Crystal record: Ag3Ga2FeSeS5 (P1)

This crystal was built from Ag3Ga2AlSe6 (I-4; itself a constructed crystal) by replacing 83.3% of the Se by S in an ordered pattern, then replacing Al by Fe.

VASP relaxed the cell in r2SCAN, with PBE PAW potentials (S, Fe, Ga_d, Se, Ag), a 450 eV cutoff, Gaussian smearing of 0.1 eV. A copy was also relaxed with PBEsol (VASP).

Computing times, on virtual CPUs of a shared Intel Xeon server
Method | k-points | One run
r2SCAN (VASP) | 6×6×2 | 22 min on 16 CPUs
PBEsol (VASP) | 6×6×2 | 10 min on 16 CPUs
One run is the wall time to compute the 24-atom cell from scratch, at fixed geometry with those k-points, plus any analysis of its bands, orbitals and charges, which differs between methods.

The formation energy's elemental references include the S8 molecule. The spins were started parallel, and another order may lie lower.

The crystal is triclinic (P1). Its primitive cell in fractional coordinates:
a, b, c = 5.754, 5.757, 16.374 Å; α, β, γ = 100°, 79.7°, 90°
Fe 0.0855 0.4316 0.8371
Fe 0.4104 0.0866 0.1628
Ga 0.503 0.505 0
Ga 0.7552 0.7503 0.4998
Ga 0.1688 0.8293 0.6646
Ga 0.8392 0.1668 0.3354
S 0.3336 0.626 0.7491
S 0.1276 0.3329 0.251
S 0.6673 0.2931 0.0821
S 0.7902 0.6785 0.9178
S 0.2457 0.7914 0.0823
S 0.292 0.2571 0.9179
S 0.0094 0.9603 0.4187
S 0.4608 0.9992 0.5818
S 0.5865 0.4581 0.418
S 0.9624 0.5763 0.5815
Se 0.903 0.1303 0.7519
Se 0.6261 0.9023 0.248
Ag 0.0031 0.0056 0
Ag 0.2571 0.251 0.5002
Ag 0.3241 0.6542 0.338
Ag 0.6554 0.3413 0.6619
Ag 0.5606 0.9107 0.8384
Ag 0.9329 0.562 0.1617

Property | r2SCAN | PBEsol
Band gap (eV) | 0.30 | 0.00
Formation energy (eV/atom) | −0.531 | −0.377
Spin moment per atom (μB) | 0.42 | 0.38
Volume per atom (Å³) | 21.89 | 21.12

In r2SCAN the valence edge is mainly S p and Ag d; the conduction edge is mainly Fe d.

At 0 K, the machine-learned potential PET-OMat-S finds no imaginary vibration at the zone centre.